Relaxed structures from a DFT study of the Pd adatom on Pd/Si-terminated Fe2P-type Pd2Si(11-21)

They can include metastable forms and reference structures, such as a clean host or a free molecule. Learned potentials proposed many of the starting structures, and made any amorphous part.

The clean face (24 Pd and 12 Si atoms), relaxed in r2SCAN with the first 14 atoms held:
36
Lattice="7.3578 0 0 -1.1798 7.2626 0 0 0 23" pbc="T T F"
Si 5.831 6.855 6.5
Pd 1.24 1.457 6.57
Pd 3.045 3.58 7.006
Pd 5.751 4.472 7.059
Pd 3.492 6.394 7.059
Pd 5.891 1.68 7.435
Pd 0.713 6.084 7.435
Si 3.332 1.034 7.688
Si 0.486 3.455 7.688
Si 4.165 4.896 8.876
Pd 5.751 6.761 8.946
Pd 1.379 1.621 9.382
Pd 4.085 2.513 9.435
Pd 1.826 4.436 9.435
Si 6.207 1.552 9.933
Pd 6.396 4.146 9.907
Pd 3.089 6.979 9.869
Si 0.523 6.351 9.976
Si 2.409 2.856 11.246
Pd 3.974 4.711 11.378
Pd 2.376 0.481 11.812
Pd 0.111 2.275 11.835
Pd 5.948 6.655 11.761
Pd 4.709 2.036 12.06
Pd 1.132 4.886 12.105
Si 3.452 6.814 12.438
Si 6.095 4.297 12.581
Pd 2.579 2.843 13.711
Si 0.993 0.969 13.873
Pd 5.997 0.642 14.114
Pd 4.2 5.098 14.191
Pd -0.416 5.912 14.27
Pd 3.268 0.025 14.383
Si 4.883 2.731 14.438
Pd -0.099 3.151 14.461
Si 1.753 4.949 14.54

A slab (72 Pd and 36 Si atoms), relaxed in r2SCAN with the first 42 atoms held:
108
Lattice="4.9981 14.5252 0 -8.5377 7.2626 0 0 0 23" pbc="T T F"
Si -1.527 6.855 6.5
Si -2.707 14.118 6.5
Si 4.651 14.117 6.5
Pd -7.298 8.72 6.57
Pd 0.06 8.72 6.57
Pd -1.12 15.982 6.57
Pd -5.493 10.842 7.006
Pd 1.865 10.842 7.006
Pd 0.685 18.105 7.006
Pd -1.606 4.472 7.059
Pd -3.866 6.394 7.059
Pd -2.786 11.734 7.059
Pd -5.046 13.657 7.059
Pd 2.312 13.657 7.059
Pd -3.966 18.997 7.059
Pd -1.467 1.68 7.435
Pd -6.644 6.084 7.435
Pd 0.713 6.084 7.435
Pd -2.647 8.942 7.435
Pd -0.466 13.347 7.435
Pd -3.827 16.205 7.435
Si 0.486 3.455 7.688
Si -5.206 8.296 7.688
Si 2.152 8.297 7.688
Si -0.694 10.717 7.688
Si 0.972 15.559 7.688
Si -1.874 17.98 7.688
Si -3.193 4.896 8.876
Pd -1.606 6.761 8.946
Si -4.373 12.159 8.876
Si 2.985 12.159 8.876
Pd -2.786 14.024 8.946
Pd 4.572 14.024 8.946
Pd -7.159 8.884 9.382
Pd 0.199 8.884 9.382
Pd -4.452 9.776 9.435
Pd 2.905 9.776 9.435
Pd -6.712 11.698 9.435
Pd 0.646 11.698 9.435
Pd -0.981 16.146 9.382
Pd 1.726 17.038 9.435
Pd -0.534 18.961 9.435
Si -1.149 1.553 9.935
Pd -0.962 4.147 9.909
Pd -4.269 6.98 9.871
Si -2.329 8.816 9.935
Pd -2.142 11.41 9.909
Pd -5.449 14.243 9.871
Pd 1.909 14.243 9.871
Si -3.509 16.078 9.935
Pd -3.321 18.672 9.909
Si -6.835 6.352 9.979
Si 0.523 6.352 9.979
Si -0.657 13.615 9.979
Si -6.125 10.12 11.245
Si 1.233 10.12 11.245
Si 0.053 17.383 11.245
Pd -3.381 4.714 11.376
Pd -4.561 11.977 11.376
Pd 2.797 11.977 11.376
Pd 0.115 2.281 11.836
Pd -1.414 6.67 11.758
Pd -6.159 7.747 11.815
Pd 1.198 7.747 11.815
Pd -1.064 9.544 11.836
Pd -2.594 13.933 11.758
Pd 4.763 13.933 11.758
Pd 0.019 15.01 11.815
Pd -2.244 16.806 11.836
Pd 1.138 4.89 12.104
Pd -3.825 9.302 12.06
Pd -0.042 12.153 12.104
Pd -5.005 16.565 12.06
Pd 2.353 16.565 12.06
Pd -1.222 19.416 12.104
Si -3.904 6.818 12.44
Si -5.084 14.08 12.44
Si 2.274 14.08 12.44
Si -1.258 4.307 12.575
Si -2.438 11.57 12.575
Si -3.618 18.832 12.575
Pd -5.954 10.119 13.709
Pd 1.404 10.119 13.709
Pd 0.224 17.381 13.709
Si -7.54 8.245 13.876
Si -0.182 8.245 13.876
Si -1.362 15.508 13.876
Pd -2.534 7.914 14.116
Pd -3.714 15.177 14.116
Pd 3.644 15.177 14.116
Pd -3.149 5.107 14.19
Pd -4.329 12.37 14.19
Pd 3.029 12.37 14.19
Pd -0.405 5.925 14.262
Pd -1.585 13.188 14.262
Pd -2.765 20.45 14.262
Si -2.473 2.737 14.439
Pd -5.262 7.304 14.387
Pd 2.095 7.304 14.387
Si -3.652 10 14.439
Pd 0.916 14.567 14.387
Si -4.832 17.262 14.439
Pd -0.098 3.163 14.458
Si -5.594 4.964 14.538
Pd -1.277 10.426 14.458
Si -6.774 12.227 14.538
Si 0.584 12.227 14.538
Pd -2.457 17.689 14.458

A slab (73 Pd and 36 Si atoms), relaxed in r2SCAN with the first 42 atoms held:
109
Lattice="4.9981 14.5252 0 -8.5377 7.2626 0 0 0 23" pbc="T T F"
Si -1.527 6.855 6.5
Si -2.707 14.118 6.5
Si 4.651 14.117 6.5
Pd -7.298 8.72 6.57
Pd 0.06 8.72 6.57
Pd -1.12 15.982 6.57
Pd -5.493 10.842 7.006
Pd 1.865 10.842 7.006
Pd 0.685 18.105 7.006
Pd -1.606 4.472 7.059
Pd -3.866 6.394 7.059
Pd -2.786 11.734 7.059
Pd -5.046 13.657 7.059
Pd 2.312 13.657 7.059
Pd -3.966 18.997 7.059
Pd -1.467 1.68 7.435
Pd -6.644 6.084 7.435
Pd 0.713 6.084 7.435
Pd -2.647 8.942 7.435
Pd -0.466 13.347 7.435
Pd -3.827 16.205 7.435
Si 0.486 3.455 7.688
Si -5.206 8.296 7.688
Si 2.152 8.297 7.688
Si -0.694 10.717 7.688
Si 0.972 15.559 7.688
Si -1.874 17.98 7.688
Si -3.193 4.896 8.876
Pd -1.606 6.761 8.946
Si -4.373 12.159 8.876
Si 2.985 12.159 8.876
Pd -2.786 14.024 8.946
Pd 4.572 14.024 8.946
Pd -7.159 8.884 9.382
Pd 0.199 8.884 9.382
Pd -4.452 9.776 9.435
Pd 2.905 9.776 9.435
Pd -6.712 11.698 9.435
Pd 0.646 11.698 9.435
Pd -0.981 16.146 9.382
Pd 1.726 17.038 9.435
Pd -0.534 18.961 9.435
Si -1.152 1.553 9.936
Pd -0.964 4.159 9.913
Pd -4.26 6.978 9.866
Si -2.332 8.811 9.941
Pd -2.129 11.394 9.897
Pd -5.458 14.248 9.855
Pd 1.903 14.244 9.862
Si -3.509 16.079 9.928
Pd -3.323 18.678 9.91
Si -6.836 6.346 9.968
Si 0.514 6.341 9.993
Si -0.661 13.611 9.98
Si -6.12 10.131 11.223
Si 0.055 17.386 11.248
Si 1.227 10.129 11.252
Pd -4.545 11.982 11.324
Pd -3.375 4.719 11.383
Pd 2.793 11.985 11.372
Pd 0.113 2.298 11.825
Pd -1.405 6.669 11.797
Pd -6.155 7.736 11.787
Pd 1.198 7.755 11.804
Pd -1.063 9.531 11.84
Pd -2.578 13.916 11.77
Pd 4.749 13.954 11.767
Pd 0.02 15.012 11.81
Pd -2.25 16.801 11.829
Pd -3.815 9.331 12.093
Pd -0.064 12.143 12.115
Pd -5.016 16.583 12.067
Pd 2.355 16.566 12.064
Pd -1.227 19.408 12.107
Pd 1.17 4.906 12.152
Si -3.911 6.829 12.441
Si -5.086 14.093 12.391
Si 2.257 14.081 12.437
Si -1.237 4.308 12.584
Si -2.464 11.53 12.591
Si -3.624 18.828 12.564
Pd -6.019 10.05 13.607
Pd 1.376 10.069 13.727
Pd 0.218 17.353 13.712
Si -7.591 8.187 13.819
Si -0.214 8.185 13.861
Si -1.381 15.479 13.865
Pd -4.337 12.41 14.066
Pd -3.744 15.189 14.105
Pd 3.598 15.152 14.139
Pd -3.186 5.098 14.198
Pd -2.576 7.9 14.15
Pd 2.965 12.355 14.192
Pd -0.426 5.866 14.313
Pd -1.622 13.16 14.286
Pd -2.815 20.408 14.27
Si -2.477 2.749 14.439
Pd 2.075 7.198 14.353
Pd -5.314 7.273 14.377
Pd 0.878 14.512 14.383
Si -4.834 17.292 14.432
Pd -0.104 3.105 14.481
Si -5.622 4.935 14.547
Pd -1.323 10.391 14.461
Pd -2.452 17.665 14.457
Si -3.725 9.975 14.578
Si 0.534 12.174 14.559
Si -6.791 12.127 14.708
Pd -5.346 10.822 16.098

A slab (73 Pd and 36 Si atoms), relaxed in r2SCAN with the first 42 atoms held:
109
Lattice="4.9981 14.5252 0 -8.5377 7.2626 0 0 0 23" pbc="T T F"
Si -1.527 6.855 6.5
Si -2.707 14.118 6.5
Si 4.651 14.117 6.5
Pd -7.298 8.72 6.57
Pd 0.06 8.72 6.57
Pd -1.12 15.982 6.57
Pd -5.493 10.842 7.006
Pd 1.865 10.842 7.006
Pd 0.685 18.105 7.006
Pd -1.606 4.472 7.059
Pd -3.866 6.394 7.059
Pd -2.786 11.734 7.059
Pd -5.046 13.657 7.059
Pd 2.312 13.657 7.059
Pd -3.966 18.997 7.059
Pd -1.467 1.68 7.435
Pd -6.644 6.084 7.435
Pd 0.713 6.084 7.435
Pd -2.647 8.942 7.435
Pd -0.466 13.347 7.435
Pd -3.827 16.205 7.435
Si 0.486 3.455 7.688
Si -5.206 8.296 7.688
Si 2.152 8.297 7.688
Si -0.694 10.717 7.688
Si 0.972 15.559 7.688
Si -1.874 17.98 7.688
Si -3.193 4.896 8.876
Pd -1.606 6.761 8.946
Si -4.373 12.159 8.876
Si 2.985 12.159 8.876
Pd -2.786 14.024 8.946
Pd 4.572 14.024 8.946
Pd -7.159 8.884 9.382
Pd 0.199 8.884 9.382
Pd -4.452 9.776 9.435
Pd 2.905 9.776 9.435
Pd -6.712 11.698 9.435
Pd 0.646 11.698 9.435
Pd -0.981 16.146 9.382
Pd 1.726 17.038 9.435
Pd -0.534 18.961 9.435
Pd -0.961 4.161 9.86
Si -6.821 6.375 9.931
Si 0.537 6.373 9.937
Pd -4.285 6.978 9.909
Pd -2.146 11.437 9.863
Si -0.647 13.635 9.943
Pd -5.458 14.241 9.914
Pd 1.872 14.251 9.899
Pd -3.316 18.683 9.852
Si -1.174 1.531 9.978
Si -2.356 8.796 9.966
Si -3.54 16.051 9.991
Si -6.099 10.103 11.249
Si 1.266 10.107 11.224
Pd 2.839 11.96 11.323
Si 0.086 17.359 11.253
Pd -3.333 4.68 11.372
Pd -4.517 11.95 11.383
Pd 0.101 2.425 11.808
Pd -1.71 6.931 11.766
Pd -6.308 7.733 11.831
Pd 1.07 7.74 11.826
Pd -1.091 9.69 11.786
Pd -2.914 14.211 11.796
Pd 4.428 14.215 11.769
Pd -0.138 15.002 11.841
Pd -2.253 16.95 11.803
Pd 1.261 4.977 12.065
Pd -3.897 9.164 12.107
Pd 0.106 12.253 12.094
Pd 2.281 16.411 12.115
Pd -1.081 19.493 12.068
Pd -5.06 16.465 12.151
Si -1.178 4.485 12.432
Si -2.348 11.76 12.437
Si -3.528 19.028 12.387
Si -4.09 6.704 12.566
Si 2.055 13.942 12.592
Si -5.27 13.992 12.586
Pd 1.165 10.193 13.609
Pd -6.163 10.257 13.713
Pd -0.004 17.496 13.729
Si -0.423 8.342 13.816
Si -7.757 8.377 13.862
Si -1.607 15.623 13.858
Pd -0.338 5.976 14.135
Pd 3.226 12.234 14.065
Pd -1.507 13.245 14.147
Pd -2.663 20.523 14.103
Pd -2.997 4.906 14.191
Pd -4.177 12.196 14.197
Pd -2.662 7.752 14.273
Pd -3.863 15.041 14.315
Pd 3.528 15.031 14.287
Pd -2.954 17.722 14.349
Pd -0.541 3.188 14.378
Si -5.407 5.266 14.432
Pd -1.697 10.441 14.372
Si -6.607 12.519 14.439
Pd -5.428 7.675 14.465
Pd 1.897 7.656 14.486
Pd 0.747 14.887 14.467
Si -2.792 2.474 14.563
Si -3.953 9.761 14.552
Si 0.729 12.448 14.577
Si 3.336 9.76 14.71
Pd 1.826 10.985 16.099

A slab (73 Pd and 36 Si atoms), relaxed in r2SCAN with the first 42 atoms held:
109
Lattice="4.9981 14.5252 0 -8.5377 7.2626 0 0 0 23" pbc="T T F"
Si -1.527 6.855 6.5
Si -2.707 14.118 6.5
Si 4.651 14.117 6.5
Pd -7.298 8.72 6.57
Pd 0.06 8.72 6.57
Pd -1.12 15.982 6.57
Pd -5.493 10.842 7.006
Pd 1.865 10.842 7.006
Pd 0.685 18.105 7.006
Pd -1.606 4.472 7.059
Pd -3.866 6.394 7.059
Pd -2.786 11.734 7.059
Pd -5.046 13.657 7.059
Pd 2.312 13.657 7.059
Pd -3.966 18.997 7.059
Pd -1.467 1.68 7.435
Pd -6.644 6.084 7.435
Pd 0.713 6.084 7.435
Pd -2.647 8.942 7.435
Pd -0.466 13.347 7.435
Pd -3.827 16.205 7.435
Si 0.486 3.455 7.688
Si -5.206 8.296 7.688
Si 2.152 8.297 7.688
Si -0.694 10.717 7.688
Si 0.972 15.559 7.688
Si -1.874 17.98 7.688
Si -3.193 4.896 8.876
Pd -1.606 6.761 8.946
Si -4.373 12.159 8.876
Si 2.985 12.159 8.876
Pd -2.786 14.024 8.946
Pd 4.572 14.024 8.946
Pd -7.159 8.884 9.382
Pd 0.199 8.884 9.382
Pd -4.452 9.776 9.435
Pd 2.905 9.776 9.435
Pd -6.712 11.698 9.435
Pd 0.646 11.698 9.435
Pd -0.981 16.146 9.382
Pd 1.726 17.038 9.435
Pd -0.534 18.961 9.435
Si -1.151 1.554 9.934
Pd -0.963 4.158 9.915
Pd -4.26 6.978 9.864
Si -2.331 8.812 9.94
Pd -2.129 11.393 9.899
Pd -5.457 14.248 9.853
Pd 1.904 14.245 9.861
Si -3.508 16.08 9.927
Pd -3.322 18.677 9.912
Si -6.836 6.346 9.97
Si 0.515 6.341 9.993
Si -0.66 13.611 9.98
Si -6.122 10.131 11.222
Si 0.055 17.386 11.248
Si 1.227 10.128 11.251
Pd -4.545 11.982 11.324
Pd -3.376 4.72 11.383
Pd 2.792 11.985 11.372
Pd 0.113 2.292 11.828
Pd -1.398 6.661 11.796
Pd -6.151 7.737 11.787
Pd 1.202 7.754 11.805
Pd -1.062 9.527 11.841
Pd -2.571 13.908 11.769
Pd 4.759 13.944 11.766
Pd 0.023 15.011 11.811
Pd -2.25 16.797 11.831
Pd -3.813 9.332 12.091
Pd -0.063 12.141 12.116
Pd -5.014 16.584 12.065
Pd 2.356 16.568 12.062
Pd -1.226 19.406 12.109
Pd 1.169 4.904 12.152
Si -3.905 6.831 12.438
Si -5.081 14.095 12.389
Si 2.263 14.083 12.434
Si -1.238 4.304 12.588
Si -2.462 11.526 12.592
Si -3.623 18.826 12.568
Pd -6.014 10.053 13.606
Pd 1.381 10.072 13.727
Pd 0.222 17.356 13.712
Si -7.582 8.187 13.822
Si -0.206 8.186 13.864
Si -1.373 15.481 13.868
Pd -2.567 7.901 14.144
Pd -4.329 12.411 14.066
Pd -3.736 15.189 14.099
Pd 3.607 15.152 14.13
Pd -3.175 5.098 14.195
Pd 2.977 12.355 14.19
Pd -0.417 5.868 14.315
Pd -1.612 13.162 14.287
Pd -2.805 20.409 14.274
Si -2.474 2.744 14.441
Pd 2.083 7.201 14.354
Pd -5.304 7.276 14.378
Pd 0.887 14.516 14.384
Si -4.83 17.288 14.433
Pd -0.101 3.105 14.483
Si -5.613 4.937 14.546
Pd -1.317 10.392 14.463
Pd -2.449 17.665 14.459
Si -3.72 9.973 14.576
Si 0.544 12.178 14.556
Si -6.784 12.13 14.707
Pd -5.338 10.826 16.097

A slab (73 Pd and 36 Si atoms), relaxed in r2SCAN with the first 42 atoms held:
109
Lattice="4.9981 14.5252 0 -8.5377 7.2626 0 0 0 23" pbc="T T F"
Si -1.527 6.855 6.5
Si -2.707 14.118 6.5
Si 4.651 14.117 6.5
Pd -7.298 8.72 6.57
Pd 0.06 8.72 6.57
Pd -1.12 15.982 6.57
Pd -5.493 10.842 7.006
Pd 1.865 10.842 7.006
Pd 0.685 18.105 7.006
Pd -1.606 4.472 7.059
Pd -3.866 6.394 7.059
Pd -2.786 11.734 7.059
Pd -5.046 13.657 7.059
Pd 2.312 13.657 7.059
Pd -3.966 18.997 7.059
Pd -1.467 1.68 7.435
Pd -6.644 6.084 7.435
Pd 0.713 6.084 7.435
Pd -2.647 8.942 7.435
Pd -0.466 13.347 7.435
Pd -3.827 16.205 7.435
Si 0.486 3.455 7.688
Si -5.206 8.296 7.688
Si 2.152 8.297 7.688
Si -0.694 10.717 7.688
Si 0.972 15.559 7.688
Si -1.874 17.98 7.688
Si -3.193 4.896 8.876
Pd -1.606 6.761 8.946
Si -4.373 12.159 8.876
Si 2.985 12.159 8.876
Pd -2.786 14.024 8.946
Pd 4.572 14.024 8.946
Pd -7.159 8.884 9.382
Pd 0.199 8.884 9.382
Pd -4.452 9.776 9.435
Pd 2.905 9.776 9.435
Pd -6.712 11.698 9.435
Pd 0.646 11.698 9.435
Pd -0.981 16.146 9.382
Pd 1.726 17.038 9.435
Pd -0.534 18.961 9.435
Pd -4.279 6.988 9.849
Si -1.162 1.545 9.943
Pd -0.953 4.133 9.881
Si -2.325 8.82 9.928
Pd -2.141 11.412 9.908
Pd -5.451 14.242 9.862
Pd 1.91 14.242 9.865
Si -3.509 16.078 9.935
Pd -3.323 18.672 9.906
Si -6.838 6.346 9.975
Si 0.517 6.347 9.983
Si -0.652 13.62 9.974
Si -6.128 10.124 11.24
Si 1.234 10.127 11.246
Pd -3.372 4.737 11.335
Si 0.063 17.395 11.254
Pd -4.564 11.979 11.374
Pd 2.796 11.987 11.378
Pd 0.113 2.282 11.824
Pd -1.377 6.653 11.788
Pd -6.157 7.744 11.799
Pd 1.21 7.755 11.804
Pd -1.063 9.541 11.832
Pd -2.594 13.942 11.762
Pd 4.753 13.949 11.762
Pd 0.032 15.019 11.808
Pd -2.24 16.809 11.832
Pd 1.106 4.892 12.115
Pd -3.82 9.3 12.056
Pd -0.047 12.156 12.104
Pd -5.003 16.576 12.061
Pd 2.355 16.644 12.131
Pd -1.215 19.412 12.117
Si -3.913 6.833 12.415
Si -5.083 14.085 12.43
Si 2.262 14.099 12.439
Si -1.281 4.287 12.599
Si -2.441 11.572 12.57
Si -3.617 18.832 12.568
Pd -5.948 10.101 13.691
Pd 1.389 10.094 13.709
Pd 0.188 17.358 13.731
Si -7.552 8.221 13.836
Si -0.202 8.197 13.852
Si -1.389 15.491 13.859
Pd -3.238 5.167 14.093
Pd -2.555 7.917 14.131
Pd -3.744 15.17 14.124
Pd 3.626 15.152 14.133
Pd -4.355 12.366 14.188
Pd 2.991 12.366 14.192
Pd -0.459 5.878 14.346
Pd -1.604 13.176 14.267
Pd -2.798 20.431 14.264
Pd -0.061 3.117 14.445
Pd -5.296 7.289 14.38
Pd 2.062 7.252 14.372
Si -3.652 10.016 14.431
Pd 0.895 14.574 14.401
Si -4.848 17.273 14.437
Pd -1.279 10.415 14.45
Si -6.807 12.184 14.55
Si 0.568 12.217 14.538
Pd -2.48 17.674 14.464
Si -2.562 2.644 14.594
Si -5.632 4.943 14.564
Pd -1.861 4.127 16.146

A slab (73 Pd and 36 Si atoms), relaxed in r2SCAN with the first 42 atoms held:
109
Lattice="4.9981 14.5252 0 -8.5377 7.2626 0 0 0 23" pbc="T T F"
Si -1.527 6.855 6.5
Si -2.707 14.118 6.5
Si 4.651 14.117 6.5
Pd -7.298 8.72 6.57
Pd 0.06 8.72 6.57
Pd -1.12 15.982 6.57
Pd -5.493 10.842 7.006
Pd 1.865 10.842 7.006
Pd 0.685 18.105 7.006
Pd -1.606 4.472 7.059
Pd -3.866 6.394 7.059
Pd -2.786 11.734 7.059
Pd -5.046 13.657 7.059
Pd 2.312 13.657 7.059
Pd -3.966 18.997 7.059
Pd -1.467 1.68 7.435
Pd -6.644 6.084 7.435
Pd 0.713 6.084 7.435
Pd -2.647 8.942 7.435
Pd -0.466 13.347 7.435
Pd -3.827 16.205 7.435
Si 0.486 3.455 7.688
Si -5.206 8.296 7.688
Si 2.152 8.297 7.688
Si -0.694 10.717 7.688
Si 0.972 15.559 7.688
Si -1.874 17.98 7.688
Si -3.193 4.896 8.876
Pd -1.606 6.761 8.946
Si -4.373 12.159 8.876
Si 2.985 12.159 8.876
Pd -2.786 14.024 8.946
Pd 4.572 14.024 8.946
Pd -7.159 8.884 9.382
Pd 0.199 8.884 9.382
Pd -4.452 9.776 9.435
Pd 2.905 9.776 9.435
Pd -6.712 11.698 9.435
Pd 0.646 11.698 9.435
Pd -0.981 16.146 9.382
Pd 1.726 17.038 9.435
Pd -0.534 18.961 9.435
Pd -2.133 11.421 9.848
Pd -0.964 4.167 9.864
Si -6.822 6.376 9.938
Si 0.53 6.362 9.945
Pd -4.29 6.976 9.906
Si -0.641 13.643 9.932
Pd -5.482 14.247 9.884
Pd 1.891 14.242 9.908
Pd -3.323 18.689 9.86
Si -1.166 1.542 9.972
Si -2.356 8.795 9.973
Si -3.534 16.055 9.98
Si 1.261 10.099 11.241
Si 0.084 17.366 11.247
Si -6.091 10.112 11.254
Pd -4.5 11.956 11.335
Pd -3.332 4.683 11.378
Pd 2.839 11.943 11.374
Pd 0.107 2.439 11.806
Pd -1.711 6.931 11.763
Pd -6.3 7.745 11.833
Pd 1.056 7.739 11.824
Pd -1.084 9.688 11.798
Pd -2.929 14.233 11.788
Pd 4.459 14.203 11.762
Pd -0.126 15.004 11.833
Pd -2.254 16.961 11.802
Pd 1.335 4.99 12.132
Pd -3.894 9.178 12.119
Pd 0.075 12.243 12.057
Pd -5.063 16.405 12.117
Pd 2.293 16.43 12.105
Pd -1.091 19.505 12.062
Si -1.161 4.493 12.436
Si -2.346 11.756 12.415
Si -3.537 19.027 12.427
Si -4.085 6.713 12.567
Si -5.281 13.949 12.594
Si 2.094 13.972 12.57
Pd -6.156 10.228 13.732
Pd 1.201 10.27 13.694
Pd 0.018 17.512 13.71
Si -0.396 8.383 13.835
Si -1.597 15.635 13.85
Si -7.745 8.37 13.857
Pd -0.342 6.001 14.134
Pd -4.104 12.155 14.094
Pd -1.496 13.266 14.132
Pd -2.683 20.519 14.124
Pd -2.992 4.931 14.191
Pd 3.184 12.207 14.187
Pd -2.642 7.769 14.266
Pd -3.845 15.01 14.346
Pd 3.54 15.047 14.27
Pd -0.488 3.21 14.394
Si -5.425 5.247 14.435
Pd 1.904 7.699 14.447
Pd -1.684 10.458 14.377
Si 0.755 12.526 14.431
Pd -2.9 17.716 14.367
Si -2.757 2.51 14.545
Pd -5.415 7.648 14.469
Pd 0.763 14.932 14.457
Si -3.943 9.751 14.569
Si -6.689 12.423 14.59
Si -5.145 17.016 14.555
Pd -5.346 13.351 16.15

A slab (73 Pd and 36 Si atoms), relaxed in r2SCAN with the first 42 atoms held:
109
Lattice="4.9981 14.5252 0 -8.5377 7.2626 0 0 0 23" pbc="T T F"
Si -1.527 6.855 6.5
Si -2.707 14.118 6.5
Si 4.651 14.117 6.5
Pd -7.298 8.72 6.57
Pd 0.06 8.72 6.57
Pd -1.12 15.982 6.57
Pd -5.493 10.842 7.006
Pd 1.865 10.842 7.006
Pd 0.685 18.105 7.006
Pd -1.606 4.472 7.059
Pd -3.866 6.394 7.059
Pd -2.786 11.734 7.059
Pd -5.046 13.657 7.059
Pd 2.312 13.657 7.059
Pd -3.966 18.997 7.059
Pd -1.467 1.68 7.435
Pd -6.644 6.084 7.435
Pd 0.713 6.084 7.435
Pd -2.647 8.942 7.435
Pd -0.466 13.347 7.435
Pd -3.827 16.205 7.435
Si 0.486 3.455 7.688
Si -5.206 8.296 7.688
Si 2.152 8.297 7.688
Si -0.694 10.717 7.688
Si 0.972 15.559 7.688
Si -1.874 17.98 7.688
Si -3.193 4.896 8.876
Pd -1.606 6.761 8.946
Si -4.373 12.159 8.876
Si 2.985 12.159 8.876
Pd -2.786 14.024 8.946
Pd 4.572 14.024 8.946
Pd -7.159 8.884 9.382
Pd 0.199 8.884 9.382
Pd -4.452 9.776 9.435
Pd 2.905 9.776 9.435
Pd -6.712 11.698 9.435
Pd 0.646 11.698 9.435
Pd -0.981 16.146 9.382
Pd 1.726 17.038 9.435
Pd -0.534 18.961 9.435
Si -1.157 1.55 9.921
Pd -0.963 4.16 9.9
Pd -4.253 6.976 9.863
Si -2.331 8.815 9.932
Pd -2.14 11.413 9.901
Pd -5.453 14.245 9.868
Pd 1.91 14.24 9.877
Si -3.513 16.073 9.936
Pd -3.324 18.675 9.904
Si -6.838 6.342 9.957
Si 0.521 6.35 9.972
Si -0.661 13.611 9.976
Si 1.234 10.125 11.248
Si 0.05 17.38 11.246
Si -6.115 10.138 11.259
Pd -3.379 4.701 11.382
Pd -4.55 11.986 11.366
Pd 2.809 11.982 11.391
Pd 0.105 2.316 11.804
Pd -1.444 6.694 11.773
Pd -6.137 7.745 11.763
Pd 1.18 7.745 11.805
Pd -1.072 9.553 11.829
Pd -2.614 13.961 11.767
Pd 4.762 13.966 11.785
Pd 0.007 15.005 11.81
Pd -2.253 16.816 11.832
Pd 1.154 4.895 12.127
Pd -3.835 9.315 12.079
Pd -0.041 12.153 12.112
Pd 2.351 16.537 12.069
Pd -5.016 16.559 12.066
Pd -1.233 19.418 12.113
Si -3.911 6.808 12.436
Si -5.119 14.069 12.438
Si 2.238 14.062 12.473
Si -1.265 4.316 12.565
Si -2.445 11.566 12.561
Si -3.623 18.818 12.586
Si -7.634 8.133 13.635
Pd -6.006 10.046 13.739
Pd 1.368 10.07 13.711
Pd 0.19 17.333 13.709
Si -1.42 15.456 13.843
Si -0.236 8.206 13.85
Pd -2.592 7.897 14.144
Pd -3.779 15.143 14.137
Pd -3.218 5.077 14.206
Pd -4.418 12.339 14.198
Pd 2.932 12.339 14.225
Pd 3.573 15.138 14.18
Pd -0.474 5.893 14.276
Pd -1.667 13.136 14.269
Pd -2.859 20.368 14.309
Si -2.515 2.735 14.429
Pd -5.317 7.208 14.36
Pd 2.033 7.239 14.378
Si -3.678 10.018 14.442
Pd 0.834 14.506 14.4
Si -4.861 17.258 14.441
Pd -0.155 3.141 14.456
Pd -1.303 10.386 14.465
Pd -2.479 17.623 14.481
Si -5.662 4.893 14.562
Si -6.841 12.167 14.578
Si 0.509 12.169 14.569
Pd -7.525 8.262 15.863
